Relaxed structures: Fm-3m Au(111) on I-42d AgAlTe2(101)

12 cells of Au(111) on 2 of AgAlTe2(101), with [2-31] along [11-1]; the film is strained by +0.6% and −2.5% in the plane and +1.3% along its normal. The learned potential PET-MAD placed the film on the substrate, for up to three pairs of terminations. DFT then relaxed up to 6 Å on each side of the interface, with the rest of the substrate held and the rest of the film rigid, and the same atoms of each slab alone.

The interface (Ag16Al16Au60Te32), relaxed in r2SCAN+rVV10:
124
Lattice="-3.1689 6.7986 0 -9.5066 -6.7986 0 0 0 46.08" pbc="T T F"
Te -11.02 1.178 6.616
Te -4.682 1.178 6.616
Te -7.873 -1.415 7.575
Te -4.704 5.383 7.575
Al -6.754 -3.708 7.868
Al -3.585 3.091 7.868
Al -9.503 -6.289 8.493
Al -6.334 0.51 8.493
Te -7.792 2.64 9.222
Te -1.454 2.64 9.222
Ag -9.36 -1.937 9.871
Ag -3.022 -1.937 9.871
Te -11.242 -0.021 10.643
Te -4.904 -0.021 10.643
Ag -9.527 2.061 11.322
Ag -3.189 2.061 11.322
Te -7.922 -2.596 12.164
Te -4.753 4.203 12.164
Al -6.338 -0.587 12.752
Al -3.169 6.212 12.752
Te -7.794 1.482 13.452
Te -1.456 1.482 13.452
Al -9.507 -3.247 14.153
Al -6.338 3.551 14.153
Te -11.091 -1.238 14.74
Te -4.753 -1.238 14.74
Ag -9.507 0.89 15.555
Ag -3.169 0.89 15.555
Te -8.051 -3.839 16.256
Te -4.882 2.959 16.256
Ag -6.338 -1.77 16.957
Ag -3.169 5.028 16.957
Te -7.922 0.359 17.771
Te -1.584 0.359 17.771
Al -9.507 -4.431 18.359
Al -6.338 2.368 18.359
Te -10.963 -2.362 19.06
Te -4.625 -2.362 19.06
Al -9.507 -0.293 19.76
Al -3.169 -0.293 19.76
Te -7.922 -5.083 20.348
Te -4.753 1.716 20.348
Ag -6.338 -2.954 21.162
Ag -3.169 3.845 21.162
Te -8.051 -0.885 21.863
Te -1.713 -0.885 21.863
Ag -9.507 -5.615 22.564
Ag -6.338 1.184 22.564
Te -7.89 3.32 23.326
Te -1.576 3.311 23.365
Al -9.532 -1.448 23.966
Al -3.192 -1.419 23.95
Te -11.078 0.516 24.831
Te -4.714 0.566 24.767
Al -6.316 -4.244 25.289
Al -3.288 2.718 25.274
Te -7.669 -2.031 25.75
Te -4.674 4.863 25.882
Te -7.782 1.896 27.152
Ag -5.808 -0.364 27.275
Ag -12.469 -0.091 27.354
Te -1.841 2.152 27.369
Ag -3.723 -2.292 27.496
Ag -9.497 -2.579 27.595
Au -5.627 -2.22 29.589
Au -10.831 -0.037 29.608
Au -3.497 2.234 29.637
Au -3.774 5.067 29.625
Au -8.009 -3.972 29.744
Au -8.212 -1.141 29.68
Au -3.219 -0.586 29.662
Au -8.566 1.719 29.722
Au -5.839 0.564 29.846
Au -0.753 1.044 29.865
Au -6.075 3.384 29.895
Au -10.685 -2.802 29.963
Au -6.284 -3.76 32.115
Au -9.218 0.206 32.125
Au -8.655 -5.462 32.19
Au -8.937 -2.627 32.194
Au -3.962 -2.064 32.182
Au -11.619 -1.476 32.219
Au -6.596 -0.961 32.177
Au -1.589 -0.417 32.168
Au -4.172 0.767 32.162
Au -6.844 1.875 32.187
Au -1.81 2.425 32.185
Au -4.415 3.576 32.16
Au -9.668 -4.134 34.554
Au -7.292 -2.434 34.554
Au -9.932 -1.301 34.554
Au -4.915 -0.735 34.554
Au -12.573 -0.168 34.554
Au -7.556 0.398 34.554
Au -2.538 0.965 34.554
Au -10.197 1.531 34.554
Au -5.179 2.098 34.554
Au -7.82 3.231 34.554
Au -2.803 3.798 34.554
Au -5.443 4.931 34.554
Au -7.999 -3.948 36.96
Au -10.639 -2.815 36.96
Au -5.622 -2.249 36.96
Au -8.263 -1.115 36.96
Au -3.245 -0.549 36.96
Au -10.904 0.018 36.96
Au -5.886 0.584 36.96
Au -0.869 1.151 36.96
Au -8.527 1.717 36.96
Au -3.51 2.284 36.96
Au -6.15 3.417 36.96
Au -3.774 5.117 36.96
Au -8.705 -5.455 39.427
Au -6.328 -3.755 39.427
Au -8.969 -2.622 39.427
Au -3.952 -2.056 39.427
Au -11.61 -1.489 39.427
Au -6.592 -0.922 39.427
Au -1.575 -0.356 39.427
Au -9.233 0.211 39.427
Au -4.216 0.777 39.427
Au -6.856 1.91 39.427
Au -1.839 2.477 39.427
Au -4.48 3.61 39.427

The strained slab of Fm-3m Au(111) alone (Au60), relaxed in r2SCAN+rVV10:
60
Lattice="-3.1689 6.7986 0 -9.5066 -6.7986 0 0 0 23.04" pbc="T T F"
Au -7.936 -4.014 6.729
Au -10.577 -2.881 6.729
Au -5.559 -2.314 6.728
Au -8.2 -1.181 6.729
Au -3.183 -0.615 6.729
Au -10.841 -0.048 6.729
Au -5.824 0.518 6.728
Au -0.806 1.085 6.729
Au -8.464 1.652 6.728
Au -3.447 2.218 6.729
Au -6.088 3.351 6.728
Au -3.711 5.051 6.729
Au -8.681 -5.494 9.145
Au -6.304 -3.794 9.145
Au -8.945 -2.661 9.145
Au -3.927 -2.095 9.145
Au -11.586 -1.528 9.145
Au -6.568 -0.962 9.145
Au -1.551 -0.395 9.145
Au -9.209 0.172 9.145
Au -4.191 0.738 9.145
Au -6.832 1.871 9.145
Au -1.815 2.438 9.145
Au -4.456 3.571 9.145
Au -9.664 -4.159 11.523
Au -7.287 -2.459 11.523
Au -9.928 -1.326 11.523
Au -4.91 -0.759 11.523
Au -12.569 -0.193 11.523
Au -7.551 0.374 11.523
Au -2.534 0.94 11.523
Au -10.192 1.507 11.523
Au -5.174 2.073 11.523
Au -7.815 3.206 11.523
Au -2.798 3.773 11.523
Au -5.438 4.906 11.523
Au -7.994 -3.973 13.929
Au -10.635 -2.84 13.929
Au -5.617 -2.273 13.929
Au -8.258 -1.14 13.929
Au -3.241 -0.574 13.929
Au -10.899 -0.007 13.929
Au -5.881 0.56 13.929
Au -0.864 1.126 13.929
Au -8.522 1.693 13.929
Au -3.505 2.259 13.929
Au -6.145 3.392 13.929
Au -3.769 5.092 13.929
Au -8.7 -5.479 16.396
Au -6.324 -3.78 16.396
Au -8.964 -2.647 16.396
Au -3.947 -2.08 16.396
Au -11.605 -1.514 16.396
Au -6.588 -0.947 16.396
Au -1.57 -0.381 16.396
Au -9.228 0.186 16.396
Au -4.211 0.753 16.396
Au -6.852 1.886 16.396
Au -1.834 2.452 16.396
Au -4.475 3.585 16.396

The interface (Ag16Al16Au60Te32), relaxed in r2SCAN+rVV10:
124
Lattice="-3.1689 6.7986 0 -9.5066 -6.7986 0 0 0 46.08" pbc="T T F"
Te -5.392 -2.876 6.653
Te -2.223 3.923 6.653
Ag -9.743 -4.374 7.471
Ag -6.574 2.425 7.471
Ag -9.886 -1.518 8.124
Ag -3.548 -1.518 8.124
Te -10.927 1.103 8.584
Te -4.589 1.103 8.584
Al -6.248 -3.535 9.001
Al -3.079 3.264 9.001
Te -7.747 -1.505 9.823
Te -4.579 5.293 9.823
Al -9.491 -6.187 10.502
Al -6.322 0.611 10.502
Te -7.912 2.606 11.073
Te -1.575 2.606 11.073
Ag -9.507 -2.064 11.905
Ag -3.169 -2.064 11.905
Te -11.22 0.005 12.606
Te -4.882 0.005 12.606
Ag -9.507 2.074 13.307
Ag -3.169 2.074 13.307
Te -7.922 -2.596 14.121
Te -4.753 4.203 14.121
Al -6.338 -0.587 14.709
Al -3.169 6.212 14.709
Te -7.794 1.482 15.41
Te -1.456 1.482 15.41
Al -9.507 -3.247 16.11
Al -6.338 3.551 16.11
Te -11.091 -1.238 16.698
Te -4.753 -1.238 16.698
Ag -9.507 0.89 17.512
Ag -3.169 0.89 17.512
Te -8.051 -3.839 18.213
Te -4.882 2.959 18.213
Ag -6.338 -1.77 18.914
Ag -3.169 5.028 18.914
Te -7.922 0.359 19.729
Te -1.584 0.359 19.729
Al -9.507 -4.431 20.316
Al -6.338 2.368 20.316
Te -10.963 -2.362 21.017
Te -4.625 -2.362 21.017
Al -9.507 -0.293 21.718
Al -3.169 -0.293 21.718
Te -7.922 -5.083 22.305
Te -4.753 1.716 22.305
Ag -6.331 -2.956 23.154
Ag -3.135 3.826 23.178
Te -8.093 -0.904 23.823
Te -1.687 -0.847 23.778
Ag -6.297 1.107 24.512
Ag -9.341 -5.673 24.639
Te -7.824 3.267 25.312
Te -1.572 3.168 25.379
Al -3.255 -1.395 25.823
Al -9.621 -1.531 25.889
Te -4.698 0.591 26.742
Te -10.823 0.595 26.832
Te -7.595 -2.182 27.448
Te -4.329 5.102 27.368
Al -8.981 2.431 27.544
Al -3.146 2.648 27.482
Au -7.257 1.874 29.407
Au -9.263 -2.782 29.628
Au -4.572 0.658 29.646
Au -4.848 3.431 29.619
Au -9.007 -5.614 29.72
Au -4.279 -2.138 29.727
Au -9.57 0.086 29.737
Au -2.087 2.344 29.655
Au -11.834 -1.644 29.817
Au -6.916 -0.907 29.798
Au -1.896 -0.468 29.753
Au -6.607 -3.866 29.905
Au -5.523 2.021 32.035
Au -10 -4.228 32.103
Au -5.246 -0.806 32.133
Au -7.881 0.344 32.136
Au -2.873 0.861 32.105
Au -5.771 4.829 32.137
Au -7.627 -2.519 32.167
Au -10.247 -1.409 32.156
Au -10.536 1.434 32.182
Au -8.117 3.162 32.2
Au -3.153 3.678 32.156
Au -3.408 6.525 32.154
Au -8.354 -4.019 34.524
Au -10.995 -2.886 34.524
Au -5.977 -2.32 34.524
Au -8.618 -1.186 34.524
Au -3.601 -0.62 34.524
Au -11.259 -0.053 34.524
Au -6.241 0.513 34.524
Au -1.224 1.08 34.524
Au -8.882 1.646 34.524
Au -3.865 2.213 34.524
Au -6.505 3.346 34.524
Au -4.129 5.046 34.524
Au -9.061 -5.533 36.929
Au -6.684 -3.833 36.929
Au -9.325 -2.7 36.929
Au -4.308 -2.134 36.929
Au -6.948 -1 36.929
Au -1.931 -0.434 36.929
Au -9.589 0.133 36.929
Au -4.572 0.699 36.929
Au -7.212 1.832 36.929
Au -2.195 2.399 36.929
Au -4.836 3.532 36.929
Au -2.459 5.232 36.929
Au -10.031 -4.207 39.396
Au -7.655 -2.507 39.396
Au -10.295 -1.374 39.396
Au -5.278 -0.807 39.396
Au -7.919 0.326 39.396
Au -2.901 0.892 39.396
Au -10.559 1.459 39.396
Au -5.542 2.025 39.396
Au -8.183 3.158 39.396
Au -3.165 3.725 39.396
Au -5.806 4.858 39.396
Au -3.429 6.558 39.396
